Relaxed structures: Fm-3m Ir(100) on Fm-3m Cu(100)

4 cells of Ir(100) on 5 of Cu(100), with [01-1] along [01-3]; the film is strained by +4.1% and +4.1% in the plane and −2.8% along its normal. The learned potential PET-MAD placed the film on the substrate, for up to three pairs of terminations. DFT then relaxed up to 6 Å on each side of the interface, with the rest of the substrate held and the rest of the film rigid, and the same atoms of each slab alone.

The interface (Cu35Ir28), relaxed in r2SCAN+rVV10:
63
Lattice="2.5239 5.0479 0 -5.0479 2.5239 0 0 0 38.4" pbc="T T F"
Cu -2.524 2.523 7.375
Cu 0 2.523 7.375
Cu -2.524 5.047 7.375
Cu 0 5.047 7.375
Cu -2.524 7.57 7.375
Cu -1.263 1.261 9.093
Cu -3.787 3.784 9.093
Cu -1.263 3.784 9.093
Cu 1.261 3.784 9.093
Cu -1.263 6.308 9.093
Cu 0.001 0.001 10.87
Cu -2.523 2.525 10.87
Cu 0.001 2.525 10.87
Cu -2.523 5.049 10.87
Cu 0.001 5.049 10.87
Cu -1.262 1.262 12.624
Cu -3.786 3.786 12.624
Cu -1.262 3.786 12.624
Cu 1.262 3.786 12.624
Cu -1.262 6.31 12.624
Cu -0.001 0.013 14.406
Cu -2.526 2.524 14.381
Cu 0.002 2.515 14.406
Cu -2.512 5.048 14.403
Cu -0.011 5.045 14.409
Cu 1.271 3.783 16.134
Cu -1.303 1.284 16.177
Cu -1.285 3.744 16.18
Cu -3.745 3.772 16.183
Cu -1.249 6.35 16.18
Cu -0.1 0.077 17.898
Cu 0.099 2.474 17.9
Cu -0.054 4.948 17.875
Cu -2.451 5.145 17.922
Cu -2.554 2.503 18.212
Ir -0.739 3.157 20.077
Ir -3.286 4.359 20.07
Ir 0.579 5.663 20.092
Ir -1.961 6.863 20.087
Ir 1.177 3.745 21.84
Ir -0.088 1.23 21.852
Ir -2.615 2.493 21.85
Ir -1.352 5.005 21.851
Ir -0.717 3.11 23.731
Ir -3.236 4.383 23.731
Ir 0.533 5.64 23.729
Ir -1.984 6.913 23.729
Ir -0.089 1.226 25.582
Ir -2.613 2.487 25.582
Ir 1.173 3.75 25.582
Ir -1.351 5.011 25.582
Ir -0.72 3.118 27.456
Ir -3.244 4.38 27.456
Ir 0.542 5.642 27.456
Ir -1.982 6.904 27.456
Ir -0.089 1.223 29.337
Ir -2.612 2.485 29.337
Ir 1.173 3.747 29.337
Ir -1.351 5.009 29.337
Ir -0.717 3.115 31.073
Ir -3.241 4.377 31.073
Ir 0.545 5.639 31.073
Ir -1.979 6.901 31.073

The strained slab of Fm-3m Ir(100) alone (Ir28), relaxed in r2SCAN+rVV10:
28
Lattice="2.5239 5.0479 0 -5.0479 2.5239 0 0 0 24" pbc="T T F"
Ir -0.718 3.122 6.536
Ir -3.242 4.384 6.536
Ir 0.543 5.645 6.535
Ir -1.981 6.907 6.536
Ir -0.087 1.228 8.262
Ir -2.611 2.491 8.261
Ir 1.174 3.753 8.263
Ir -1.349 5.014 8.263
Ir -0.718 3.122 10.146
Ir -3.242 4.384 10.146
Ir 0.544 5.646 10.146
Ir -1.98 6.908 10.146
Ir -0.087 1.229 11.999
Ir -2.611 2.491 11.999
Ir 1.175 3.753 11.999
Ir -1.349 5.015 11.999
Ir -0.719 3.122 13.873
Ir -3.243 4.384 13.873
Ir 0.543 5.646 13.873
Ir -1.981 6.908 13.873
Ir -0.087 1.226 15.754
Ir -2.611 2.488 15.754
Ir 1.175 3.75 15.754
Ir -1.349 5.012 15.754
Ir -0.716 3.119 17.49
Ir -3.24 4.38 17.49
Ir 0.546 5.642 17.49
Ir -1.978 6.904 17.49
